Relaxed structures: Fm-3m Cu(111) on P-3m1 SiTe2(10-10)

14 cells of Cu(111) on 3 of SiTe2(10-10), with [2-31] along [0001]; the film is strained by +1.6% and −1.8% in the plane and +0.2% along its normal. The learned potential PET-MAD placed the film on the substrate, for up to three pairs of terminations. DFT then relaxed up to 6 Å on each side of the interface, with the rest of the substrate held and the rest of the film rigid, and the same atoms of each slab alone.

The interface (Cu84Si12Te24), relaxed in r2SCAN+rVV10:
120
Lattice="0 6.7827 0 -11.3577 0 0 0 0 38.4" pbc="T T F"
Te -8.333 1.323 7.22
Te -4.547 1.323 7.22
Te -0.761 1.323 7.22
Si -10.223 0.646 8.749
Si -6.437 0.646 8.749
Si -2.651 0.646 8.749
Te -10.915 5.193 9.689
Te -7.129 5.193 9.689
Te -3.343 5.193 9.689
Te -9.593 1.764 10.949
Te -5.807 1.764 10.949
Te -2.021 1.764 10.949
Si -11.3 6.726 11.981
Si -7.514 6.726 11.981
Si -3.728 6.726 11.981
Te -9.465 5.172 13.062
Te -5.679 5.172 13.062
Te -1.893 5.172 13.062
Te -7.572 1.61 14.154
Te -3.786 1.61 14.154
Te 0 1.61 14.154
Si -5.629 6.753 15.166
Si -1.869 6.757 15.189
Si -9.429 0.028 15.252
Te -7.502 5.3 16.443
Te -11.334 5.302 16.487
Te -3.775 5.295 16.555
Te -5.671 1.705 17.189
Te -1.865 1.64 17.277
Te -9.433 1.635 17.616
Si -3.822 0.389 18.502
Si -7.465 0.234 18.623
Si -0.019 0.233 18.657
Te -5.772 4.008 19.117
Te -1.816 4.099 19.117
Te -9.37 4.759 19.127
Cu -11.32 5.692 20.751
Cu -6.437 6.65 20.812
Cu -3.99 0.417 20.866
Cu -1.552 0.871 20.934
Cu -10.51 1.275 20.941
Cu -8.042 1.759 20.955
Cu -5.63 2.297 21.03
Cu -3.194 2.827 20.992
Cu -0.716 3.207 21.145
Cu -7.334 4.19 21.098
Cu -8.852 6.213 21.116
Cu -9.709 3.587 21.248
Cu -4.763 4.798 21.202
Cu -2.38 5.326 21.195
Cu -0.221 0.296 23.008
Cu -6.696 1.287 23.025
Cu -4.262 1.81 23.033
Cu -9.14 0.841 23.062
Cu -1.851 2.258 23.095
Cu -5.883 3.728 23.127
Cu -0.976 4.7 23.102
Cu -9.944 5.188 23.095
Cu -7.481 5.67 23.095
Cu -5.073 6.214 23.069
Cu -2.66 6.685 23.101
Cu -10.781 2.702 23.171
Cu -8.297 3.217 23.164
Cu -3.43 4.224 23.155
Cu -7.746 0.316 25.128
Cu -5.316 0.803 25.127
Cu -0.461 1.728 25.148
Cu -6.114 5.162 25.146
Cu -1.261 6.12 25.132
Cu -10.184 6.612 25.125
Cu -2.893 1.281 25.151
Cu -9.368 2.233 25.169
Cu -6.924 2.718 25.154
Cu -4.495 3.211 25.152
Cu -2.05 3.697 25.152
Cu -10.978 4.182 25.161
Cu -8.552 4.676 25.151
Cu -3.693 5.651 25.152
Cu -3.935 0.276 27.2
Cu -1.501 0.761 27.2
Cu -10.425 1.245 27.2
Cu -7.991 1.73 27.2
Cu -5.557 2.214 27.2
Cu -3.123 2.699 27.2
Cu -0.69 3.183 27.2
Cu -9.613 3.668 27.2
Cu -7.18 4.152 27.2
Cu -4.746 4.636 27.2
Cu -2.312 5.121 27.2
Cu -11.236 5.606 27.2
Cu -8.802 6.09 27.2
Cu -6.368 6.574 27.2
Cu -0.139 0.249 29.233
Cu -9.063 0.734 29.233
Cu -6.629 1.218 29.233
Cu -4.196 1.703 29.233
Cu -1.762 2.187 29.233
Cu -10.686 2.671 29.233
Cu -8.252 3.156 29.233
Cu -5.818 3.64 29.233
Cu -3.384 4.125 29.233
Cu -0.951 4.609 29.233
Cu -9.874 5.094 29.233
Cu -7.441 5.578 29.233
Cu -5.007 6.063 29.233
Cu -2.573 6.547 29.233
Cu -7.696 0.228 31.26
Cu -5.263 0.713 31.26
Cu -2.829 1.197 31.26
Cu -0.395 1.682 31.26
Cu -9.319 2.166 31.26
Cu -6.885 2.651 31.26
Cu -4.451 3.135 31.26
Cu -2.018 3.62 31.26
Cu -10.941 4.104 31.26
Cu -8.508 4.588 31.26
Cu -6.074 5.073 31.26
Cu -3.64 5.558 31.26
Cu -1.206 6.042 31.26
Cu -10.13 6.526 31.26

The strained slab of Fm-3m Cu(111) alone (Cu84), relaxed in r2SCAN+rVV10:
84
Lattice="0 6.7827 0 -11.3577 0 0 0 0 24" pbc="T T F"
Cu -4.021 0.368 6.889
Cu -1.587 0.851 6.889
Cu -10.511 1.336 6.888
Cu -8.078 1.82 6.889
Cu -5.644 2.305 6.888
Cu -3.21 2.79 6.889
Cu -0.776 3.274 6.888
Cu -9.7 3.758 6.888
Cu -7.266 4.243 6.889
Cu -4.832 4.727 6.888
Cu -2.398 5.212 6.889
Cu -11.322 5.695 6.887
Cu -8.889 6.18 6.888
Cu -6.455 6.665 6.888
Cu -0.214 0.336 8.924
Cu -9.138 0.822 8.925
Cu -6.704 1.306 8.925
Cu -4.271 1.791 8.925
Cu -1.836 2.275 8.925
Cu -10.76 2.759 8.925
Cu -8.326 3.244 8.925
Cu -5.892 3.729 8.925
Cu -3.458 4.213 8.925
Cu -1.024 4.697 8.924
Cu -9.948 5.182 8.925
Cu -7.515 5.667 8.925
Cu -5.081 6.151 8.925
Cu -2.648 6.636 8.925
Cu -7.753 0.305 10.969
Cu -5.319 0.789 10.969
Cu -2.885 1.274 10.97
Cu -0.451 1.758 10.969
Cu -9.375 2.244 10.97
Cu -6.941 2.728 10.969
Cu -4.507 3.212 10.97
Cu -2.072 3.696 10.969
Cu -10.997 4.181 10.969
Cu -8.563 4.666 10.969
Cu -6.13 5.15 10.969
Cu -3.696 5.634 10.97
Cu -1.262 6.119 10.969
Cu -10.186 6.603 10.969
Cu -3.945 0.273 13.02
Cu -1.511 0.757 13.02
Cu -10.435 1.242 13.02
Cu -8.001 1.726 13.02
Cu -5.567 2.211 13.02
Cu -3.133 2.695 13.02
Cu -0.7 3.179 13.02
Cu -9.623 3.664 13.02
Cu -7.19 4.148 13.02
Cu -4.756 4.633 13.02
Cu -2.322 5.117 13.02
Cu -11.246 5.602 13.02
Cu -8.812 6.086 13.02
Cu -6.378 6.571 13.02
Cu -0.149 0.245 15.053
Cu -9.073 0.73 15.053
Cu -6.639 1.214 15.053
Cu -4.206 1.699 15.053
Cu -1.772 2.183 15.053
Cu -10.696 2.668 15.053
Cu -8.262 3.152 15.053
Cu -5.828 3.637 15.053
Cu -3.394 4.121 15.053
Cu -0.961 4.606 15.053
Cu -9.884 5.09 15.053
Cu -7.451 5.575 15.053
Cu -5.017 6.059 15.053
Cu -2.583 6.544 15.053
Cu -7.707 0.225 17.081
Cu -5.273 0.709 17.081
Cu -2.839 1.194 17.081
Cu -0.405 1.678 17.081
Cu -9.329 2.162 17.081
Cu -6.895 2.647 17.081
Cu -4.462 3.131 17.081
Cu -2.028 3.616 17.081
Cu -10.952 4.1 17.081
Cu -8.518 4.585 17.081
Cu -6.084 5.069 17.081
Cu -3.65 5.554 17.081
Cu -1.216 6.038 17.081
Cu -10.14 6.523 17.081
